Relaxed structures: Cd0.1875Mg0.8125S/Hg0.0625Mg0.9375S on Hg0.3125Mg0.6875S(001)

Each layer is strained to the substrate's lattice, and an alloy is one quasirandom cell.

Bulk Cd0.1875Mg0.8125S, strained in its (001) plane (Cd0.1875Mg0.8125S), relaxed in r2SCAN+rVV10:
{"group": "Pmm2", "cell": {"a": 8.102, "b": 8.102, "c": 11.242}, "sites": [["Cd", "1a", 0, 0, 0.5628], ["Cd", "1b", 0, 0.5, 0.0628], ["Cd", "1b", 0, 0.5, 0.563], ["Mg", "1a", 0, 0, 0.0646], ["Mg", "1c", 0.5, 0, 0.0624], ["Mg", "1c", 0.5, 0, 0.5624], ["Mg", "1d", 0.5, 0.5, 0.0602], ["Mg", "1d", 0.5, 0.5, 0.5626], ["Mg", "4i", 0.252, 0.2495, 0.8133], ["Mg", "4i", 0.2549, 0.2495, 0.3116], ["S", "2e", 0.2515, 0, 0.1872], ["S", "2e", 0.2576, 0, 0.691], ["S", "2f", 0.2571, 0.5, 0.6921], ["S", "2f", 0.259, 0.5, 0.1905], ["S", "2g", 0, 0.2421, 0.9335], ["S", "2g", 0, 0.2502, 0.4274], ["S", "2h", 0.5, 0.2494, 0.9386], ["S", "2h", 0.5, 0.2496, 0.4394]]}

Bulk Hg0.0625Mg0.9375S, strained in its (001) plane (Hg0.0625Mg0.9375S), relaxed in r2SCAN+rVV10:
{"group": "P-4m2", "cell": {"a": 8.102, "c": 11.139}, "sites": [["Hg", "1a", 0, 0, 0], ["Mg", "1b", 0.5, 0.5, 0], ["Mg", "1c", 0.5, 0.5, 0.5], ["Mg", "1d", 0, 0, 0.5], ["Mg", "2g", 0, 0.5, 0.0015], ["Mg", "2g", 0, 0.5, 0.5001], ["Mg", "8l", 0.2503, 0.2516, 0.2511], ["S", "4j", 0, 0.2501, 0.3752], ["S", "4j", 0, 0.2599, 0.8693], ["S", "4k", 0.2502, 0.5, 0.1252], ["S", "4k", 0.2506, 0.5, 0.6241]]}

A superlattice of the two layers (4 Cd, 2 Hg, 42 Mg and 48 S atoms), relaxed in r2SCAN:
96
Lattice="8.102 0 0 0 8.102 0 0 0 33.5706" pbc="T T T"
Cd 0 0 0.708
Mg 4.051 0 0.679
Mg 0 4.051 0.737
Mg 4.051 4.051 0.713
S 2.102 0 2.147
S 6 0 2.147
S 2.037 4.051 2.106
S 6.065 4.051 2.106
Mg 2.061 2.033 3.503
Mg 6.041 2.033 3.503
Mg 2.061 6.069 3.503
Mg 6.041 6.069 3.503
S 0 2.025 4.81
S 0 6.077 4.81
S 4.051 2.03 4.939
S 4.051 6.072 4.939
Cd 0 0 6.34
Mg 4.051 0 6.326
Cd 0 4.051 6.34
Mg 4.051 4.051 6.325
S 2.089 0 7.793
S 6.013 0 7.793
S 2.094 4.051 7.782
S 6.008 4.051 7.782
Mg 2.048 2.03 9.161
Mg 6.054 2.03 9.161
Mg 2.048 6.072 9.161
Mg 6.054 6.072 9.161
S 0 2.087 10.5
S 0 6.015 10.5
S 4.051 2.023 10.574
S 4.051 6.079 10.574
Mg 4.051 4.051 11.947
Cd 0 0 11.962
Mg 4.051 0 11.954
Mg 0 4.051 11.963
S 2.035 4.051 13.339
S 6.067 4.051 13.339
S 2.091 0 13.413
S 6.011 0 13.413
Mg 2.049 2.046 14.752
Mg 6.053 2.046 14.752
Mg 2.049 6.056 14.752
Mg 6.053 6.056 14.752
S 0 2.114 16.083
S 0 5.988 16.083
S 4.051 2.039 16.172
S 4.051 6.063 16.172
Hg 0 0 17.544
Mg 4.051 0 17.535
Mg 0 4.051 17.574
Mg 4.051 4.051 17.569
S 2.105 0 19.015
S 5.997 0 19.015
S 2.022 4.051 18.954
S 6.08 4.051 18.954
Mg 2.028 2.039 20.359
Mg 6.074 2.039 20.359
Mg 2.028 6.063 20.359
Mg 6.074 6.063 20.359
S 0 2.027 21.736
S 4.051 2.033 21.743
S 0 6.075 21.736
S 4.051 6.069 21.743
Mg 0 0 23.121
Mg 4.051 0 23.115
Mg 0 4.051 23.126
Mg 4.051 4.051 23.121
S 2.027 0 24.505
S 6.075 0 24.505
S 2.032 4.051 24.498
S 6.07 4.051 24.498
Mg 2.04 2.028 25.882
Mg 6.062 2.028 25.882
Mg 2.04 6.074 25.882
Mg 6.062 6.074 25.882
S 0 2.105 27.226
S 0 5.996 27.225
S 4.051 2.023 27.286
S 4.051 6.079 27.286
Hg 0 0 28.694
Mg 4.051 0 28.671
Mg 0 4.051 28.702
Mg 4.051 4.051 28.669
S 2.036 4.051 30.066
S 6.066 4.051 30.066
S 2.11 0 30.156
S 5.992 0 30.156
Mg 2.041 2.052 31.485
Mg 6.061 2.052 31.485
Mg 2.041 6.05 31.485
Mg 6.061 6.05 31.485
S 0 2.097 32.833
S 0 6.005 32.833
S 4.051 2.04 32.888
S 4.051 6.062 32.888
